Relaxed structures from a DFT study of these cases:
- bis(ethylcyclopentadienyl)ruthenium adsorbed on a full inhibitor layer of butanethiol (bound by BuSH → C4H9S* + ½ H2; 6.1 per nm²) on bare Cu(111)
- the reaction Ru(EtCp)2 → C14H17Ru* + H* (by C-H scission; Ru(EtCp)2 = bis(ethylcyclopentadienyl)ruthenium) at a full inhibitor layer of butanethiol (bound by BuSH → C4H9S* + ½ H2; 6.1 per nm²) on bare Cu(111)
- the reaction [C4H9S]* + Ru(EtCp)2 → EtCp* + [C4H9S]Ru(EtCp) (Ru(EtCp)2 = bis(ethylcyclopentadienyl)ruthenium) at a full inhibitor layer of butanethiol (bound by BuSH → C4H9S* + ½ H2; 6.1 per nm²) on bare Cu(111)
- the reaction Ru(EtCp)2 → Ru(EtCp)* + EtCp* (Ru(EtCp)2 = bis(ethylcyclopentadienyl)ruthenium) at a full inhibitor layer of butanethiol (bound by BuSH → C4H9S* + ½ H2; 6.1 per nm²) on bare Cu(111)
- bis(ethylcyclopentadienyl)ruthenium adsorbed on a full inhibitor layer of butanethiol (bound by BuSH → C4H9S* + ½ H2; 6.1 per nm²), less one molecule per cell, on bare Cu(111)
- the reaction Ru(EtCp)2 → C14H17Ru* + H* (by C-H scission; Ru(EtCp)2 = bis(ethylcyclopentadienyl)ruthenium) at a full inhibitor layer of butanethiol (bound by BuSH → C4H9S* + ½ H2; 6.1 per nm²), less one molecule per cell, on bare Cu(111)
- the reaction [C4H9S]* + Ru(EtCp)2 → EtCp* + [C4H9S]Ru(EtCp) (Ru(EtCp)2 = bis(ethylcyclopentadienyl)ruthenium) at a full inhibitor layer of butanethiol (bound by BuSH → C4H9S* + ½ H2; 6.1 per nm²), less one molecule per cell, on bare Cu(111)

They can include metastable forms and reference structures, such as a clean host or a free molecule. Learned potentials proposed many of the starting structures, and made any amorphous part.

A slab (C46Cu108H90RuS8), relaxed in r2SCAN+rVV10 with the first 54 atoms held:
253
Lattice="13.0813 0 0 -6.5407 11.3288 0 0 0 32.5" pbc="T T F"
Cu 2.907 0 6
Cu 7.267 0 6
Cu 11.628 0 6
Cu 0.727 1.259 6
Cu 5.087 1.259 6
Cu 9.448 1.259 6
Cu -1.454 2.518 6
Cu 2.907 2.518 6
Cu 7.267 2.518 6
Cu 0.727 3.776 6
Cu 5.087 3.776 6
Cu 9.448 3.776 6
Cu -1.454 5.035 6
Cu 2.907 5.035 6
Cu 7.267 5.035 6
Cu -3.634 6.294 6
Cu 0.727 6.294 6
Cu 5.087 6.294 6
Cu -1.454 7.553 6
Cu 2.907 7.553 6
Cu 7.267 7.553 6
Cu -3.634 8.811 6
Cu 0.727 8.811 6
Cu 5.087 8.811 6
Cu -5.814 10.07 6
Cu -1.453 10.07 6
Cu 2.907 10.07 6
Cu 1.454 0 8.056
Cu 5.814 0 8.056
Cu 10.174 0 8.056
Cu -0.727 1.259 8.056
Cu 3.634 1.259 8.056
Cu 7.994 1.259 8.056
Cu 1.454 2.518 8.056
Cu 5.814 2.518 8.056
Cu 10.174 2.518 8.056
Cu -0.727 3.776 8.056
Cu 3.634 3.776 8.056
Cu 7.994 3.776 8.056
Cu -2.907 5.035 8.056
Cu 1.454 5.035 8.056
Cu 5.814 5.035 8.056
Cu -0.727 6.294 8.056
Cu 3.634 6.294 8.056
Cu 7.994 6.294 8.056
Cu -2.907 7.553 8.056
Cu 1.454 7.553 8.056
Cu 5.814 7.553 8.056
Cu -5.087 8.811 8.056
Cu -0.727 8.811 8.056
Cu 3.634 8.811 8.056
Cu -2.907 10.07 8.056
Cu 1.454 10.07 8.056
Cu 5.814 10.07 8.056
Cu 6.536 1.244 10.128
Cu 2.17 1.254 10.122
Cu 10.884 1.253 10.136
Cu -0.009 2.509 10.072
Cu 4.363 2.517 10.134
Cu 8.722 2.523 10.093
Cu 2.192 3.738 10.104
Cu 6.523 3.748 10.103
Cu 10.898 3.754 10.096
Cu -0.029 5.025 10.087
Cu 4.36 5.02 10.102
Cu 8.718 5.026 10.106
Cu -2.193 6.291 10.074
Cu 2.19 6.295 10.092
Cu 6.528 6.304 10.092
Cu -0.002 7.546 10.076
Cu 4.361 7.526 10.108
Cu 8.719 7.535 10.096
Cu -2.197 8.813 10.12
Cu 2.176 8.8 10.132
Cu 6.522 8.808 10.135
Cu -4.368 10.063 10.079
Cu 0.001 10.062 10.116
Cu 4.365 10.071 10.089
Cu -2.17 11.311 10.115
Cu 2.183 11.31 10.097
Cu 6.545 11.317 10.096
Cu 0.718 1.294 12.14
Cu -1.437 2.583 12.149
Cu 7.286 2.599 12.144
Cu 0.735 3.803 12.093
Cu -1.438 5.047 12.132
Cu 2.87 5.003 12.101
Cu 7.279 5.04 12.071
Cu 0.728 6.257 12.09
Cu -1.463 7.506 12.079
Cu 7.264 7.493 12.145
Cu -3.643 8.812 12.14
Cu -5.825 10.123 12.144
Cu 2.934 10.119 12.135
Cu -3.662 11.29 12.091
Cu 0.751 11.26 12.147
Cu 5.091 11.282 12.137
Cu 5.138 1.261 12.155
Cu 9.438 1.273 12.151
Cu 2.88 2.546 12.23
Cu 5.092 3.773 12.214
Cu 9.47 3.763 12.159
Cu -3.623 6.327 12.161
Cu 5.106 6.29 12.175
Cu 2.902 7.438 12.176
Cu 0.766 8.763 12.154
Cu 5.063 8.784 12.152
Cu -1.459 10.08 12.197
S 3.73 1.233 13.911
S 7.819 1.322 13.916
S 12.271 1.274 13.905
S -0.643 8.829 13.919
S 3.406 8.822 13.916
S 7.907 8.822 13.9
S 10.123 5.063 13.972
S 5.073 5.087 14.077
H 7.238 5.933 14.762
H 7.178 4.166 14.854
H -0.876 5.929 14.896
H -0.971 4.154 15.016
H 9.549 2.465 15.143
C 6.626 5.084 15.08
H 5.366 9.623 15.088
H 1.056 0.516 15.228
H 9.736 0.705 15.239
H 0.966 2.285 15.199
C -1.522 5.088 15.162
H -3.318 9.686 15.177
H 1.137 9.792 15.223
C 0.38 1.369 15.322
C 9.017 1.524 15.314
H 5.412 2.164 15.347
H -3.444 7.918 15.298
H 5.096 7.884 15.329
C -4.009 8.854 15.339
C 4.613 8.865 15.317
C 0.069 9.657 15.411
C 4.34 2 15.486
H -0.403 10.641 15.461
H 3.844 2.968 15.56
H 2.313 6.015 15.974
H 4.563 0.156 16.568
H 12.054 0.448 16.647
C -0.407 1.352 16.619
C 8.275 1.515 16.638
H -1.106 2.196 16.629
H 7.537 2.326 16.65
H 3.424 4.813 16.61
C -2.087 5.214 16.563
C 6.309 5.18 16.564
H -2.64 6.157 16.636
H 0.344 7.879 16.576
C -4.796 9.001 16.628
C 3.883 9.16 16.615
H -5.35 9.947 16.604
H 3.426 10.156 16.558
H 7.707 0.584 16.73
H 2.975 0.883 16.709
C 4.045 1.115 16.682
H 10.258 4.42 16.717
H 7.53 8.209 16.69
H 3.055 8.452 16.737
H -1.263 8.576 16.703
C -0.197 8.829 16.654
H 1.681 4.571 16.778
C 2.478 5.319 16.802
H 5.693 6.069 16.753
H 5.709 4.318 16.879
H 8.195 6.09 17.04
H 8.183 4.354 17.202
C 7.586 5.251 17.393
H -0.31 5.948 17.526
H -0.502 4.21 17.614
C -1.05 5.157 17.675
H 5.635 9.798 17.691
H 1.154 0.536 17.849
H 9.968 0.859 17.788
C 9.214 1.652 17.832
H 1.129 2.284 17.815
H 9.771 2.594 17.755
C 4.808 9.093 17.828
H -3.138 9.743 17.776
C 0.481 1.4 17.857
H -3.359 8.007 17.879
H 5.273 8.1 17.874
C -3.9 8.961 17.861
C 0.207 9.565 17.93
H 1.293 9.71 17.942
H -0.231 10.569 17.909
C 4.459 1.77 17.999
H 5.532 1.996 17.966
H 3.944 2.732 18.109
C 2.514 6.048 18.145
H 3.327 6.778 18.138
H 1.589 6.617 18.28
C 7.332 5.385 18.886
C -1.697 5.301 19.048
C -0.325 1.403 19.149
H -2.249 6.243 19.117
H 6.76 6.292 19.103
C 4.094 9.385 19.141
H 3.598 10.359 19.114
H -1.893 11.251 19.131
H 12.134 0.507 19.223
C 4.157 0.895 19.21
C 8.482 1.595 19.166
H -0.992 2.269 19.197
H 7.747 2.401 19.243
H -2.409 4.491 19.232
H -1.324 8.714 19.206
C -0.239 8.85 19.199
C -4.669 9.134 19.165
H -5.202 10.088 19.186
H 7.946 0.649 19.279
H 3.082 0.719 19.305
H 6.758 4.536 19.264
C 2.721 5.136 19.312
H 0.219 7.861 19.288
H 7.672 8.341 19.29
H 8.267 5.441 19.45
H 3.333 8.629 19.353
H 0.792 4.012 19.481
C 1.799 4.171 19.831
H -0.957 5.293 19.852
H 4.825 5.587 19.899
H 0.326 1.433 20.025
H 9.173 1.692 20.007
H -4 9.109 20.028
H 4.798 9.393 19.977
H 4.495 1.369 20.133
C 3.936 4.996 20.056
H 0.029 9.42 20.092
C 2.441 3.446 20.881
C 3.767 3.958 21.022
H 1.977 8.452 21.198
Ru 2.345 5.548 21.443
H 2.006 2.648 21.464
H -0.232 6.956 21.621
H 4.508 3.617 21.73
C 1.884 7.636 21.899
H 4.503 8.342 21.994
C 0.717 6.847 22.124
H 5.467 6.061 22.403
C 2.922 7.182 22.777
C 4.28 7.795 22.913
C 1.022 5.898 23.146
C 5.397 6.8 23.204
H 6.358 7.309 23.291
H 0.348 5.156 23.546
C 2.377 6.106 23.549
H 4.246 8.545 23.714
H 5.222 6.263 24.138
H 2.9 5.541 24.306

A slab (C46Cu108H90RuS8), relaxed in r2SCAN+rVV10 with the first 54 atoms held:
253
Lattice="13.0813 0 0 -6.5407 11.3288 0 0 0 32.5" pbc="T T F"
Cu 2.907 0 6
Cu 7.267 0 6
Cu 11.628 0 6
Cu 0.727 1.259 6
Cu 5.087 1.259 6
Cu 9.448 1.259 6
Cu -1.454 2.518 6
Cu 2.907 2.518 6
Cu 7.267 2.518 6
Cu 0.727 3.776 6
Cu 5.087 3.776 6
Cu 9.448 3.776 6
Cu -1.454 5.035 6
Cu 2.907 5.035 6
Cu 7.267 5.035 6
Cu -3.634 6.294 6
Cu 0.727 6.294 6
Cu 5.087 6.294 6
Cu -1.454 7.553 6
Cu 2.907 7.553 6
Cu 7.267 7.553 6
Cu -3.634 8.811 6
Cu 0.727 8.811 6
Cu 5.087 8.811 6
Cu -5.814 10.07 6
Cu -1.453 10.07 6
Cu 2.907 10.07 6
Cu 1.454 0 8.056
Cu 5.814 0 8.056
Cu 10.174 0 8.056
Cu -0.727 1.259 8.056
Cu 3.634 1.259 8.056
Cu 7.994 1.259 8.056
Cu 1.454 2.518 8.056
Cu 5.814 2.518 8.056
Cu 10.174 2.518 8.056
Cu -0.727 3.776 8.056
Cu 3.634 3.776 8.056
Cu 7.994 3.776 8.056
Cu -2.907 5.035 8.056
Cu 1.454 5.035 8.056
Cu 5.814 5.035 8.056
Cu -0.727 6.294 8.056
Cu 3.634 6.294 8.056
Cu 7.994 6.294 8.056
Cu -2.907 7.553 8.056
Cu 1.454 7.553 8.056
Cu 5.814 7.553 8.056
Cu -5.087 8.811 8.056
Cu -0.727 8.811 8.056
Cu 3.634 8.811 8.056
Cu -2.907 10.07 8.056
Cu 1.454 10.07 8.056
Cu 5.814 10.07 8.056
Cu 4.359 10.064 10.035
Cu 6.503 1.229 10.125
Cu 2.166 1.256 10.141
Cu 10.881 1.252 10.081
Cu -0.011 2.515 10.101
Cu 4.363 2.501 10.121
Cu 8.711 2.501 10.104
Cu 2.18 3.766 10.132
Cu 6.536 3.762 10.098
Cu 10.889 3.758 10.095
Cu -0.025 5.01 10.122
Cu 4.366 5.02 10.132
Cu 8.689 5.032 10.131
Cu -2.196 6.277 10.083
Cu 2.172 6.266 10.075
Cu 6.52 6.293 10.143
Cu -0.013 7.542 10.07
Cu 4.361 7.505 10.086
Cu 8.722 7.536 10.088
Cu -2.193 8.808 10.126
Cu 2.174 8.784 10.116
Cu 6.574 8.812 10.075
Cu -4.354 10.083 10.096
Cu -0.001 10.059 10.111
Cu 2.17 11.31 10.098
Cu -0.002 0.006 10.15
Cu -2.175 11.314 10.152
Cu 5.113 8.78 11.965
Cu 7.261 2.546 12.107
Cu 11.567 2.486 12.112
Cu 9.421 3.741 12.126
Cu 5.088 3.77 12.146
Cu 0.74 6.283 12.08
Cu -3.65 6.353 12.138
Cu -1.454 7.498 12.091
Cu 2.925 7.48 12.12
Cu 7.266 7.525 12.143
Cu -3.639 8.814 12.125
Cu 0.779 8.755 12.143
Cu 2.94 9.964 12.09
Cu 0.757 11.264 12.142
Cu 5.063 11.297 12.112
Cu 0.7 1.302 12.221
Cu 9.433 1.278 12.155
Cu 2.924 2.601 12.163
Cu 0.762 3.834 12.179
Cu -1.448 5.026 12.153
Cu 7.231 5.045 12.196
Cu 2.928 5.08 12.187
Cu -5.834 10.138 12.17
Cu -1.445 10.058 12.198
Cu -3.641 11.28 12.165
Cu 5.044 1.262 12.278
Cu 5.067 6.312 12.313
S 7.018 1.324 13.925
S -0.099 2.689 13.946
S 10.102 5.134 13.883
S -5.071 8.834 13.936
H 5.149 8.784 13.873
S -0.563 8.861 13.95
S 3.544 11.22 13.889
S 3.294 1.209 13.988
H 2.543 4.168 14.152
S 5.87 5.021 14.204
H 2.43 8.506 14.215
C 4.619 8.34 14.705
C 3.204 8.242 14.921
H 5.67 10.521 14.864
H 9.089 2.049 14.961
Ru 4.043 6.309 15.028
H 11.839 0.895 15.051
C 2.565 4.699 15.102
H 0.649 5.817 15.131
H -1.505 6.551 15.144
H -3.22 9.79 15.146
C 4.886 11.226 15.143
H -3.168 8.021 15.179
C 8.049 2.024 15.293
H -1.102 4.828 15.29
H 8.016 4.781 15.281
C -1.914 5.553 15.325
C -3.815 8.89 15.31
H 1.291 9.641 15.302
H 4.782 0.051 15.45
H 7.69 3.042 15.388
C 0.213 9.623 15.445
H 0.795 1.108 15.543
H 5.01 1.791 15.544
H 7.359 6.376 15.515
H -0.111 10.659 15.467
C 4.258 1 15.554
C 0.597 2.18 15.595
C 7.111 5.316 15.561
H 1.548 2.7 15.651
C 1.425 5.323 15.697
C 5.262 7.919 15.886
H 6.324 7.917 16.029
H 4.258 3.648 16.089
C 3.428 4.329 16.179
C 3.011 7.803 16.264
H 8.284 0.268 16.5
C 4.362 10.98 16.547
C 7.881 1.277 16.599
C -2.69 5.466 16.623
H -3.542 6.151 16.581
H 0.08 7.817 16.592
C -4.529 8.899 16.646
H 3.64 10.162 16.559
H 11.819 2.047 16.704
H -0.528 3.63 16.668
H 9.979 4.454 16.717
H 2.066 7.633 16.742
H 7.944 7.994 16.726
C -0.193 8.873 16.695
H -5.222 9.744 16.667
H 2.713 0.212 16.844
C 3.446 1.026 16.835
H 6.816 1.167 16.822
C -0.303 2.57 16.755
H -1.283 8.892 16.782
H 10.368 0.539 16.881
H 2.881 1.954 16.908
H 6.421 3.795 16.916
C 6.548 4.885 16.909
C 4.283 7.634 16.875
H 5.542 5.292 17.006
C 1.554 5.263 17.088
H 12.876 0.011 17.289
H 5.864 9.678 17.342
C 2.775 4.647 17.408
C 5.496 10.686 17.521
H 9.615 2.147 17.554
H -1.4 6.782 17.721
C 8.55 1.997 17.766
H 8.131 2.998 17.849
H -0.974 5.102 17.834
H 0.886 5.723 17.803
C -1.823 5.783 17.837
H -2.98 9.802 17.849
H 5.012 0.037 17.932
H 8.42 4.966 17.947
H -2.997 8.057 17.891
C -3.643 8.936 17.883
H 1.526 9.432 17.859
C 4.376 0.92 18.043
H 5.06 1.778 18.031
C 0.435 9.454 17.958
H 0.178 10.51 18.038
C 0.345 2.337 18.12
H 1.292 2.873 18.133
C 7.401 5.307 18.1
H 7.46 6.4 18.129
H 0.598 1.286 18.259
C 4.592 7.453 18.327
H 5.09 6.5 18.49
H 5.347 8.199 18.594
H 3.878 3.406 18.719
C 3.362 4.369 18.754
H 4.169 5.082 18.925
H 8.797 0.26 19.045
H 2.597 6.912 18.959
C 5.092 10.848 18.977
C 8.379 1.267 19.091
H 11.495 2.599 19.091
H 11.288 0.533 19.178
C -2.522 5.683 19.186
C 3.393 7.593 19.25
H 0.286 7.675 19.2
H 7.951 8.097 19.229
H 2.984 8.602 19.215
C 0.009 8.732 19.229
C -4.478 8.972 19.157
H -5.121 9.855 19.174
H 4.274 10.174 19.236
H 7.319 1.171 19.348
C -0.532 2.819 19.273
H -3.356 6.381 19.27
C 3.656 0.855 19.384
H 6.708 3.71 19.404
H -0.448 3.896 19.412
H 10.167 4.677 19.357
H -1.075 8.783 19.364
H 2.985 1.703 19.521
C 6.925 4.781 19.45
H -3.488 11.281 19.462
H 5.92 10.637 19.658
H 6.02 5.278 19.804
H 8.872 1.799 19.908
H 1.766 5.266 19.949
H 1.821 3.516 20.047
C 2.438 4.407 19.969
H -1.824 5.904 19.997
H -3.853 8.993 20.053
H 0.477 9.173 20.112
H 4.367 0.853 20.213
H -0.255 2.345 20.218
H 7.693 4.93 20.213
H 3.669 7.377 20.284
H 3.029 4.478 20.884

A slab (C32Cu108H72S8), relaxed in r2SCAN+rVV10 with the first 54 atoms held:
220
Lattice="13.0813 0 0 -6.5407 11.3288 0 0 0 27.5" pbc="T T F"
Cu 2.907 0 6
Cu 7.267 0 6
Cu 11.628 0 6
Cu 0.727 1.259 6
Cu 5.087 1.259 6
Cu 9.448 1.259 6
Cu -1.454 2.518 6
Cu 2.907 2.518 6
Cu 7.267 2.518 6
Cu 0.727 3.776 6
Cu 5.087 3.776 6
Cu 9.448 3.776 6
Cu -1.454 5.035 6
Cu 2.907 5.035 6
Cu 7.267 5.035 6
Cu -3.634 6.294 6
Cu 0.727 6.294 6
Cu 5.087 6.294 6
Cu -1.454 7.553 6
Cu 2.907 7.553 6
Cu 7.267 7.553 6
Cu -3.634 8.811 6
Cu 0.727 8.811 6
Cu 5.087 8.811 6
Cu -5.814 10.07 6
Cu -1.453 10.07 6
Cu 2.907 10.07 6
Cu 1.454 0 8.055
Cu 5.814 0 8.055
Cu 10.174 0 8.055
Cu -0.727 1.259 8.055
Cu 3.634 1.259 8.055
Cu 7.994 1.259 8.055
Cu 1.454 2.518 8.055
Cu 5.814 2.518 8.055
Cu 10.174 2.518 8.055
Cu -0.727 3.776 8.055
Cu 3.634 3.776 8.055
Cu 7.994 3.776 8.055
Cu -2.907 5.035 8.055
Cu 1.454 5.035 8.055
Cu 5.814 5.035 8.055
Cu -0.727 6.294 8.055
Cu 3.634 6.294 8.055
Cu 7.994 6.294 8.055
Cu -2.907 7.553 8.055
Cu 1.454 7.553 8.055
Cu 5.814 7.553 8.055
Cu -5.087 8.811 8.055
Cu -0.727 8.811 8.055
Cu 3.634 8.811 8.055
Cu -2.907 10.07 8.055
Cu 1.454 10.07 8.055
Cu 5.814 10.07 8.055
Cu 2.177 1.246 10.131
Cu 6.523 1.231 10.135
Cu 10.887 1.244 10.121
Cu -0.005 2.503 10.081
Cu 4.361 2.513 10.102
Cu 8.725 2.518 10.106
Cu 2.19 3.749 10.09
Cu 6.53 3.741 10.084
Cu 10.889 3.769 10.103
Cu -0.029 5.023 10.099
Cu 4.358 5.024 10.103
Cu 8.703 5.017 10.091
Cu -2.187 6.282 10.122
Cu 2.189 6.309 10.102
Cu 6.519 6.295 10.102
Cu -0.012 7.537 10.083
Cu 4.361 7.528 10.136
Cu 8.71 7.537 10.073
Cu -2.194 8.792 10.138
Cu 2.167 8.795 10.127
Cu 6.528 8.81 10.131
Cu -4.362 10.066 10.1
Cu 0.006 10.06 10.108
Cu 4.366 10.069 10.114
Cu -2.176 11.301 10.091
Cu 2.174 11.319 10.092
Cu 6.545 11.313 10.115
Cu 9.459 1.258 12.147
Cu -1.458 2.548 12.097
Cu 7.261 2.533 12.124
Cu 0.751 3.782 12.095
Cu 2.881 5.041 12.097
Cu 7.249 4.998 12.082
Cu 0.751 6.25 12.1
Cu 9.395 6.298 12.094
Cu 7.253 7.459 12.131
Cu -3.645 8.774 12.146
Cu -1.451 10.086 12.144
Cu 2.878 10.085 12.099
Cu -3.608 11.257 12.139
Cu 5.066 1.249 12.151
Cu 0.772 1.285 12.152
Cu 2.909 2.602 12.173
Cu 5.11 3.734 12.161
Cu 9.433 3.764 12.184
Cu -1.372 4.996 12.2
Cu 5.087 6.271 12.219
Cu -1.451 7.456 12.171
Cu 2.882 7.5 12.226
Cu 0.719 8.758 12.154
Cu 5.12 8.791 12.164
Cu -5.798 10.113 12.158
Cu 0.715 11.265 12.178
Cu 5.079 11.292 12.183
S -0.627 1.164 13.92
S 3.422 1.233 13.921
S 8.031 1.167 13.928
S -2.84 5.032 13.906
S 3.733 8.743 13.943
S 7.856 8.73 13.904
S -0.792 8.782 13.918
S 5.156 4.915 14.063
H 7.252 3.998 14.872
H 7.252 5.771 14.951
H 5.346 2.057 15.119
C 6.656 4.874 15.148
H 1.116 0.075 15.172
H 5.23 0.288 15.196
H -3.315 7.942 15.156
H 2.894 11.013 15.216
C 4.665 1.219 15.289
H 9.988 1.357 15.316
H -1.846 3.315 15.258
H 0.949 7.774 15.251
H 5.453 7.756 15.306
C -4.051 8.729 15.336
H 1.046 9.542 15.272
H -3.534 9.693 15.31
C 0.069 0.29 15.393
C 9.107 0.715 15.368
C 0.366 8.692 15.363
C 10.5 4.094 15.472
H 3.901 6.922 15.499
C 4.381 7.901 15.465
H 6.065 10.675 15.464
H 9.541 3.625 15.712
H -1.168 5.477 16.296
H 0.515 2.051 16.53
C -0.087 1.141 16.637
C 3.944 1.327 16.621
C 6.2 4.807 16.597
C -2.125 5.024 16.579
H 7.796 7.53 16.615
C -4.813 8.519 16.631
H 4.597 9.687 16.645
H 7.495 0.199 16.688
H 3.181 0.541 16.68
C 8.332 0.906 16.656
H 11.951 1.464 16.727
H 7.876 1.903 16.658
H 3.407 2.282 16.665
H 5.541 3.94 16.725
H -2.843 5.847 16.679
H -1.104 7.865 16.687
C -0.43 8.727 16.654
C 4.091 8.717 16.709
H 7.451 9.244 16.7
H -1.075 9.614 16.652
H 5.586 5.685 16.819
H 3.02 8.933 16.76
H 7.946 3.833 17.401
H 8.023 5.577 17.456
C 7.346 4.727 17.6
H 5.669 1.965 17.746
H 1.349 0.051 17.818
H 5.406 0.24 17.759
C 4.887 1.202 17.813
H 10.029 1.461 17.849
H -1.228 3.518 17.822
H -3.097 7.922 17.783
H 1.163 9.57 17.827
C 0.312 0.393 17.905
C 9.203 0.743 17.897
C -1.983 4.303 17.916
H 1.054 7.826 17.932
H 5.599 7.788 17.933
C -3.915 8.645 17.858
C 0.451 8.742 17.9
H -3.439 9.633 17.856
H 3.124 11.08 17.891
H 4.027 7.019 18.027
C 4.524 7.995 17.984
H 6.242 10.815 17.987
H 10.155 3.798 18.158
H -0.668 5.762 18.83
C 6.85 4.702 19.04
C -1.606 5.246 19.049
C 4.162 1.32 19.147
H 0.754 2.143 19.105
H 3.398 0.544 19.248
C 8.423 0.946 19.189
C 0.152 1.233 19.164
H 7.996 1.951 19.235
H 3.66 2.287 19.235
H 6.208 3.834 19.218
H -2.379 6.007 19.195
H 7.97 7.434 19.201
C -4.669 8.433 19.164
C -0.353 8.882 19.188
H -0.934 9.808 19.187
H 7.596 0.235 19.265
H 12.191 1.534 19.304
H 6.26 5.595 19.265
H -1.057 8.057 19.307
C 4.212 8.781 19.251
H 3.14 8.973 19.34
H 7.6 9.157 19.271
H 4.719 9.75 19.253
H 7.677 4.658 19.752
H 4.851 1.222 19.988
H -1.481 4.713 19.994
H -4.009 8.538 20.028
H 0.464 0.684 20.054
H 9.06 0.812 20.067
H 4.53 8.239 20.144
H 0.298 8.897 20.065
